Relaxed structures from a DFT study of a free-standing (101) film of 4 cation layers cut from polar orthorhombic (Pca21) HfO2; polar axis c, 1×2 cell, with 1 × (O²⁻ added on the positive face and O²⁻ taken off on the negative face) per 73 Å² cell

They can include metastable forms, forms that only their symmetry keeps from distorting, and reference structures, such as a clean host or a free molecule. Many lattices were held, and may come from another functional. Learned potentials proposed many of the starting structures, and made any amorphous part.

A film (16 Hf and 32 O atoms), relaxed in r2SCAN+rVV10:
48
Lattice="5.0147 0 0 0 14.5163 0 0 0 21.3" pbc="T T F"
O 1.672 13.08 7.003
O 1.947 5.875 7.066
O 4.408 1.012 7.536
O 2.004 2.262 7.675
Hf 1.16 0.359 7.919
O 2.194 9.463 7.917
Hf 1.284 4.19 7.967
Hf 1.236 11.554 8.114
O 4.356 3.899 8.158
Hf 1.499 7.501 8.166
O 4.326 11.176 8.293
Hf 3.69 2.121 9.12
O 0.542 5.982 9.165
O 0.576 13.301 9.254
O 2.796 0.094 9.503
O 2.837 7.331 9.577
O 0.297 8.527 9.558
Hf 3.615 9.623 9.566
O 2.264 3.846 9.671
O 0.485 1.362 9.768
O 2.239 11.313 9.852
Hf 3.82 5.294 9.979
Hf 3.806 12.793 10.021
O 4.645 3.683 10.732
O 4.623 11.102 10.858
Hf 1.375 0.252 11.135
Hf 1.327 7.44 11.306
O 2.87 1.87 11.392
O 2.665 9.216 11.356
O 2.3 5.459 11.536
O 4.633 6.382 11.627
O 4.682 13.741 11.632
O 2.345 12.931 11.74
Hf 1.385 3.562 11.803
Hf 1.349 10.938 11.975
O 0.348 9.076 12.347
O 0.687 1.644 12.499
Hf 3.864 2.102 13.131
O 2.242 7.363 13.067
O 0.017 4.089 13.255
Hf 3.657 5.648 13.264
Hf 3.627 8.839 13.27
Hf 3.782 12.891 13.255
O 2.622 3.686 13.481
O 2.931 10.797 13.462
O 0.45 11.942 13.467
O 3.531 0.266 13.924
O 4.323 7.213 14.297

A film (16 Hf and 32 O atoms), relaxed in r2SCAN+rVV10:
48
Lattice="5.0147 0 0 0 14.5163 0 0 0 21.5" pbc="T T F"
O 1.744 5.749 6.984
O 4.305 8.154 7.698
Hf 1.404 4.061 8.004
O 2.346 2.027 8.105
O 4.853 2.823 8.099
Hf 0.98 7.227 8.138
O 1.753 9.408 8.34
O 2.421 12.98 8.347
Hf 1.466 0.327 8.712
Hf 1.145 11.387 8.683
O 0.156 5.468 8.823
O 0.073 13.311 8.989
O 4.268 10.879 9.133
Hf 3.532 8.992 9.327
O 2.672 4.218 9.517
Hf 3.787 2.406 9.701
O 2.425 7.1 9.704
O 4.973 7.667 10.124
O 2.834 0.35 10.168
O 0.477 1.257 10.194
Hf 3.577 12.794 10.229
Hf 3.901 5.686 10.349
O 1.925 11.285 10.413
O 4.809 3.831 10.865
O 2.951 8.948 11.448
Hf 1.416 7.575 11.625
O 4.399 11.701 11.706
O 2.625 2.501 11.812
Hf 1.433 0.578 11.936
O 2.438 5.589 11.901
O 2.197 13.123 11.999
O 4.709 14.109 11.965
O 4.947 6.089 12.164
Hf 1.219 11.231 12.449
Hf 1.071 4.052 12.453
O 0.459 9.285 12.505
O 0.42 2.026 13.001
Hf 3.798 13.013 13.349
Hf 3.65 9.019 13.392
O 2.218 7.524 13.484
Hf 3.553 2.435 13.579
Hf 3.584 5.899 13.726
O 2.882 10.885 13.701
O 2.903 0.506 13.762
O 4.756 4.215 13.935
O 0.457 12.252 14.009
O 2.371 4.043 14.075
O 4.42 7.501 14.516
